Relaxed crystal structures

CuVF8 (Cmmm), relaxed in r2SCAN+U:
{"group": "Cmmm", "cell": {"a": 5.448, "b": 8.14, "c": 5.423}, "sites": [["Cu", "2a", 0, 0, 0], ["V", "2c", 0.5, 0, 0.5], ["F", "8o", 0.2642, 0, 0.2638], ["F", "4i", 0, 0.2099, 0], ["F", "4j", 0, 0.2873, 0.5]]}

NbVF7 (R3), relaxed in r2SCAN+U:
{"group": "R3", "cell": {"a": 5.813, "c": 12.249}, "sites": [["V", "3a", 0, 0, 0], ["Nb", "3a", 0, 0, 0.5174], ["F", "3a", 0, 0, 0.6704], ["F", "9b", 0.1388, 0.3637, 0.0812], ["F", "9b", 0.919, 0.7043, 0.8898]]}

Tl2VF6 (C2/m), relaxed in r2SCAN+U:
{"group": "C2/m", "cell": {"a": 10.254, "b": 5.828, "c": 4.79, "beta": 90.11}, "sites": [["Tl", "4i", 0.3306, 0, 0.6954], ["V", "2a", 0, 0, 0], ["F", "4i", 0.1541, 0, 0.2116], ["F", "8j", 0.0735, 0.2228, 0.7775]]}

IrVF6 (R-3), relaxed in r2SCAN+U:
{"group": "R-3", "cell": {"a": 4.985, "c": 13.629}, "sites": [["V", "3a", 0, 0, 0], ["Ir", "3b", 0, 0, 0.5], ["F", "18f", 0.0155, 0.3251, 0.0828]]}

Ag2VF6 (P-1), relaxed in r2SCAN+U:
{"group": "P-1", "cell": {"a": 4.766, "b": 5.332, "c": 5.44, "alpha": 115.77, "beta": 92.41, "gamma": 93.49}, "sites": [["Ag", "2i", 0.4181, 0.3363, 0.6425], ["V", "1a", 0, 0, 0], ["F", "2i", 0.1945, 0.7665, 0.7259], ["F", "2i", 0.2264, 0.9429, 0.2585], ["F", "2i", 0.2507, 0.3032, 0.0408]]}

GeVF6 (R-3), relaxed in r2SCAN+U:
{"group": "R-3", "cell": {"a": 5.006, "c": 13.524}, "sites": [["V", "3a", 0, 0, 0], ["Ge", "3b", 0, 0, 0.5], ["F", "18f", 0.0515, 0.3624, 0.0897]]}
